Relaxed structures: amorphous Fe55B31W14

A learned potential made each cell by melting and quenching, and DFT then relaxed it at 0 K.

A cell of the glass, with its volume free (B30Fe54W14), relaxed in r2SCAN:
98
Lattice="10.0986 0 0 0 10.0986 0 0 0 10.0986" pbc="T T T"
Fe 2.914 5.903 0.019
B 9.497 5.367 0.073
B 6.901 2.131 0.167
Fe 3.947 3.85 0.165
Fe 8.706 1.035 0.425
Fe 2.374 1.808 0.481
Fe 7.836 4.013 0.591
Fe 4.99 1.944 0.691
Fe 6.424 7.844 0.697
B 0.813 6.373 0.799
Fe 6.493 0.131 1.099
B 6.86 5.74 1.436
Fe 1.826 4.046 1.458
Fe 8.657 6.59 1.467
B 9.671 4.552 1.704
B 2.794 8.782 1.66
Fe 4.387 7.574 1.813
Fe 0.48 8.112 1.969
B 9.713 10.067 1.999
Fe 1.594 0.225 2.09
B 3.634 2.739 2.137
Fe 6.845 2.268 2.297
W 5.32 4.369 2.29
W 9.756 2.358 2.351
Fe 2.362 6.336 2.427
Fe 8.05 8.84 2.39
B 8.237 0.744 2.483
B 0.267 6.111 2.557
W 4.223 0.284 2.659
B 5.928 8.799 2.744
B 6.663 0.308 3.066
W 7.939 4.467 3.244
Fe 6.445 6.794 3.167
Fe 1.979 2.202 3.329
B 4.324 6.218 3.466
Fe 0.565 4.418 3.636
Fe 3.164 4.429 3.701
Fe 2.596 8.344 3.665
B 2.323 0.213 4.045
W 8.839 7.243 4.025
Fe 0.304 9.536 4.106
B 6.468 3.17 4.279
W 4.454 2.349 4.363
Fe 7.869 1.458 4.483
Fe 4.77 8.13 4.555
Fe 5.596 5.04 4.815
W 1.044 6.568 4.817
Fe 5.949 0.014 4.88
Fe 10.023 2.528 4.879
B 9.177 5.163 4.921
B 8.287 9.247 4.897
B 3.764 0.123 5.062
B 7.489 5.825 5.085
B 9.388 0.329 5.635
Fe 1.832 1.217 5.724
Fe 2.035 3.813 5.659
W 3.477 6.197 5.651
Fe 6.859 7.775 5.767
Fe 2.124 8.851 5.993
W 7.893 3.754 6.115
B 0.143 4.664 6.188
B 3.89 1.404 6.41
B 8.813 1.692 6.44
Fe 9.734 8.383 6.432
Fe 6.088 1.915 6.599
Fe 4.375 3.732 6.57
Fe 8.867 6.253 6.652
B 4.918 7.511 6.672
Fe 4.776 9.714 7.042
W 7.557 9.942 6.953
B 2.663 2.465 7.144
Fe 6.475 5.784 7.141
Fe 0.478 2.777 7.258
W 1.418 6.321 7.453
B 7.979 7.747 7.728
Fe 10.026 0.212 7.754
Fe 3.334 7.984 7.968
B 1.224 8.567 8.003
Fe 2.318 0.42 8.088
Fe 4.217 5.752 8.066
Fe 9.371 4.653 8.262
Fe 5.95 8.011 8.372
Fe 4.167 1.937 8.483
W 8.298 2.2 8.479
W 6.143 3.658 8.625
Fe 2.191 3.813 8.647
Fe 6.191 0.63 8.943
B 0.59 1.619 9.123
Fe 9.821 7.356 9.089
Fe 7.681 6.216 9.275
Fe 8.14 9.044 9.434
B 0.987 5.301 9.507
B 4.394 7.435 9.735
Fe 0.097 3.304 10.047
Fe 5.498 5.68 10.041
Fe 2.011 8.02 9.996
W 4.043 9.664 9.98
Fe 0.56 9.872 10.049

A cell of the glass, with its volume free (B32Fe56W14), relaxed in r2SCAN:
102
Lattice="10.1928 0 0 0 10.1928 0 0 0 10.1928" pbc="T T T"
B 6.837 2.648 0.164
Fe 1.205 9.224 0.197
B 0.267 0.889 0.404
Fe 1.512 6.953 0.439
Fe 7.776 4.567 0.54
Fe 3.678 9.754 0.565
B 6.945 0.989 0.721
Fe 8.547 9.605 0.746
W 2.946 4.859 0.809
Fe 1.112 2.911 0.932
W 8.756 2.177 1.206
Fe 3.497 2.092 1.255
Fe 5.541 4.982 1.342
B 1.902 0.657 1.35
B 9.618 4.172 1.536
Fe 6.068 9.667 1.725
W 7.309 7.039 1.835
W 4.223 7.446 1.911
Fe 9.974 7.748 1.879
B 9.075 5.743 1.978
Fe 6.199 2.327 2.293
B 2.237 6.66 2.265
B 7.716 0.567 2.432
Fe 0.894 5.231 2.358
Fe 2.023 8.845 2.417
B 2.251 3.608 2.563
W 10.189 0.373 2.683
W 4.051 0.228 3.021
Fe 7.789 4.238 2.969
Fe 2.022 1.722 3.238
B 5.691 6.168 3.235
Fe 3.528 5.249 3.265
B 8.096 2.004 3.431
Fe 4.069 2.944 3.395
Fe 10.04 3.055 3.441
B 5.558 4.342 3.433
Fe 5.652 8.35 3.714
W 8.285 8.825 3.679
B 0.296 8.51 3.797
B 3.409 8.492 3.996
W 9.48 6.289 4.098
B 7.161 6.952 4.17
Fe 1.791 7.003 4.268
W 6.573 0.452 4.491
W 1.683 4.254 4.679
Fe 1.802 9.829 4.665
B 4.664 1.583 4.808
Fe 6.491 2.908 4.77
B 0.914 1.727 4.868
Fe 6.57 5.253 5.023
W 4.379 6.797 5.103
Fe 9.077 1.455 5.175
Fe 8.852 4.122 5.422
Fe 4.211 4.014 5.519
Fe 4.415 9.564 5.48
Fe 2.825 1.976 5.872
Fe 10.052 8.387 5.909
Fe 6.71 8.108 5.965
Fe 8.234 6.362 6.269
Fe 2.467 8.241 6.439
Fe 0.597 5.785 6.507
Fe 8.185 9.931 6.627
Fe 0.481 2.912 6.678
B 5.934 3.668 6.657
Fe 1.066 0.473 6.774
Fe 5.178 1.746 6.775
B 2.316 3.937 6.761
B 5.842 9.824 6.88
B 7.336 4.676 6.974
Fe 7.812 2.534 7.052
Fe 5.456 5.62 7.082
Fe 2.985 5.889 7.141
B 9.397 1.217 7.288
Fe 4.943 7.911 7.522
Fe 3.6 0.039 7.591
B 6.636 0.868 7.718
Fe 3.989 3.523 7.938
Fe 8.893 7.699 8.015
Fe 9.139 4.678 8.089
B 1.756 9.32 8.241
Fe 0.966 7.356 8.299
Fe 6.985 9.134 8.584
Fe 9.886 9.85 8.641
Fe 6.322 3.771 8.72
Fe 1.434 4.24 8.712
Fe 10.087 2.226 8.902
W 7.058 6.261 8.896
B 4.883 9.407 9.024
Fe 7.961 1.094 9.09
B 2.5 6.073 9.134
Fe 3.223 8.068 9.095
W 2.11 1.195 9.227
B 8.243 3.131 9.289
Fe 4.58 5.854 9.321
W 5.125 1.403 9.538
B 3.06 3.057 9.711
B 9.831 8.077 9.907
B 9.723 3.912 9.976
B 8.056 7.852 10.029
B 4.665 3.642 10.104
Fe 9.519 6.058 10.162
Fe 5.658 7.939 10.18

A cell of the glass, with its volume free (B30Fe54W14), relaxed in r2SCAN:
98
Lattice="10.0664 0 0 0 10.0664 0 0 0 10.0664" pbc="T T T"
Fe 0.435 0.98 0.044
Fe 8.427 2.142 0.024
Fe 0.105 3.786 0.037
W 6.201 3.486 0.177
B 6.66 1.117 0.304
W 5.672 6.32 0.441
B 6.247 9.296 0.362
B 2.108 7.957 0.453
Fe 8.269 9.812 0.565
Fe 3.917 2.177 0.957
B 1.596 2.166 1.085
Fe 0.702 6.002 1.135
Fe 2.22 4.047 1.178
Fe 8.121 5.547 1.224
Fe 3.128 6.321 1.155
W 4.124 8.788 1.252
Fe 9.193 7.656 1.379
Fe 1.985 0.15 1.531
B 8.491 3.517 1.468
B 0.026 9.548 1.683
B 7.242 2.218 1.843
Fe 6.271 0.39 2.133
Fe 4.537 4.57 2.135
W 6.876 7.994 2.213
W 9.514 1.623 2.286
B 4.645 6.88 2.483
B 5.62 2.78 2.722
Fe 0.085 4.291 2.736
W 1.359 7.925 2.815
Fe 4.311 1.08 3.047
Fe 2.059 1.977 3.097
Fe 6.364 5.8 3.111
Fe 2.457 5.378 3.189
B 2.937 9.605 3.257
B 7.512 1.321 3.384
W 7.726 3.716 3.543
W 8.778 9.285 3.5
Fe 4.822 8.649 3.651
B 5.529 4.185 4.034
W 8.764 6.344 4
B 0.31 2.463 4.092
Fe 3.642 3.279 4.148
B 1.5 3.698 4.226
Fe 0.994 0.16 4.256
B 0.768 5.578 4.347
Fe 6.463 10.051 4.728
W 4.414 6.322 4.774
B 2.065 6.692 4.78
Fe 8.747 1.609 4.947
Fe 5.899 2.356 5.042
Fe 6.894 7.723 5.018
Fe 2.899 8.531 4.976
Fe 3.528 0.693 5.273
Fe 0.316 7.98 5.258
Fe 9.788 3.974 5.447
Fe 6.643 5.167 5.621
B 4.744 4.148 5.71
Fe 2.343 4.75 5.669
B 4.996 8.457 5.687
W 1.341 1.966 6.09
B 7.216 1.117 6.278
Fe 7.813 3.247 6.478
B 8.481 5.357 6.452
Fe 0.364 5.959 6.488
W 9.208 9.895 6.598
Fe 1.683 9.427 6.771
Fe 3.536 2.864 6.911
Fe 2.519 7.146 6.87
Fe 5.196 1.164 7.044
Fe 8.347 7.386 7.006
Fe 6.581 9.262 7.155
Fe 3.91 5.268 7.281
B 3 0.881 7.431
W 5.645 6.997 7.381
B 0.458 7.701 7.425
Fe 4.045 9.116 7.382
Fe 5.724 3.538 7.607
B 9.238 4.362 7.767
Fe 9.667 2.355 7.887
Fe 1.358 4.15 7.865
B 0.809 0.646 8.086
Fe 7.24 1.295 8.312
Fe 7.373 5.304 8.326
B 8.187 9.225 8.445
B 7.836 3.345 8.582
B 9.144 0.531 8.749
B 5.388 5.184 8.714
B 4.461 2.516 8.908
Fe 2.256 2.172 9.033
Fe 9.43 6.147 8.973
Fe 1.706 6.291 8.986
Fe 3.717 7.315 9.11
B 5.418 8.464 9.136
Fe 2.61 9.687 9.234
Fe 4.89 0.518 9.416
Fe 3.666 4.396 9.443
W 0.241 8.632 9.388
Fe 7.481 7.729 9.534

A cell of the glass, with its volume free (B32Fe56W14), relaxed in r2SCAN:
102
Lattice="10.1834 0 0 0 10.1834 0 0 0 10.1834" pbc="T T T"
W 1.258 8.558 0.101
Fe 2.749 0.713 0.421
Fe 3.527 4.937 0.637
Fe 8.905 9.001 0.643
Fe 0.083 0.946 0.808
Fe 9.676 4.521 0.769
Fe 7.356 4.944 1.042
Fe 5.328 6.567 1.046
B 2.36 6.783 1.11
B 6.534 1.318 1.186
Fe 3.923 8.628 1.183
Fe 8.146 2.65 1.316
W 5.444 3.374 1.452
Fe 2.942 2.769 1.741
W 10.167 6.877 1.739
Fe 7.524 7.097 1.838
Fe 6.554 9.405 1.792
B 1.651 1.063 2.174
Fe 0.524 2.793 2.184
Fe 4.688 0.748 2.274
Fe 1.818 4.986 2.252
B 3.737 6.256 2.381
Fe 0.396 9.441 2.552
B 8.716 8.593 2.731
Fe 8.514 0.64 2.826
B 7.291 3.866 2.822
B 3.933 4.389 2.902
Fe 2.111 7.537 3.023
Fe 2.705 9.725 3.042
B 8.8 2.741 3.193
B 2.946 1.514 3.319
B 4.395 2.635 3.334
Fe 9.162 4.859 3.268
Fe 6.547 1.985 3.371
Fe 4.696 8.012 3.408
W 6.024 5.567 3.539
B 0.907 5.976 3.732
B 5.878 9.988 3.795
B 0.253 3.252 4.077
Fe 9.741 7.395 4.203
Fe 0.948 1.122 4.259
W 7.17 8.244 4.296
B 1.098 8.902 4.46
W 3.311 5.853 4.573
W 2.687 3.315 4.681
B 7.404 4.093 4.658
Fe 9.27 9.674 4.852
W 4.267 0.894 4.955
B 1.498 7.042 5.026
Fe 8.795 2.508 5.145
Fe 7.104 0.709 5.328
Fe 8.044 6.048 5.273
Fe 5.577 3.013 5.415
Fe 0.452 4.936 5.439
B 5.418 9.184 5.37
W 3.03 8.794 5.595
B 0.712 2.755 5.661
Fe 5.221 7.054 5.794
B 1.029 9.917 5.925
B 8.536 7.87 6.172
B 8.441 4.303 6.302
Fe 6.378 4.99 6.446
Fe 0.38 8.05 6.378
Fe 1.949 1.408 6.569
B 3.789 2.434 6.625
Fe 4.12 4.529 6.806
Fe 7.035 9.185 6.924
W 9.53 0.662 7.076
W 2.464 6.604 7.128
Fe 7.649 2.411 7.206
Fe 1.953 3.863 7.224
Fe 5.664 1.318 7.33
Fe 9.912 3.268 7.319
Fe 9.666 5.994 7.312
B 5.786 3.42 7.711
B 4.754 6.306 7.705
Fe 7.147 6.884 7.707
Fe 4.668 8.437 7.821
Fe 3.643 0.417 7.886
Fe 1.759 9.23 7.903
Fe 9.084 8.54 8.249
B 0.693 7.418 8.414
B 5.996 9.931 8.46
W 7.89 4.505 8.631
B 3.121 4.966 8.722
Fe 1.325 1.288 8.79
W 3.905 2.783 8.943
B 10.081 4.573 8.926
B 5.5 6.971 9.131
Fe 5.384 4.918 9.171
B 9.893 10.182 9.209
Fe 9.297 2.387 9.391
B 3.327 9.206 9.412
Fe 7.752 0.51 9.501
Fe 6.557 2.582 9.502
Fe 3.512 7.062 9.467
Fe 1.344 5.905 9.633
Fe 9.036 6.65 9.679
Fe 6.728 8.479 9.685
B 6.962 6.346 9.819
W 1.543 3.408 9.94
Fe 5.09 0.533 10.044
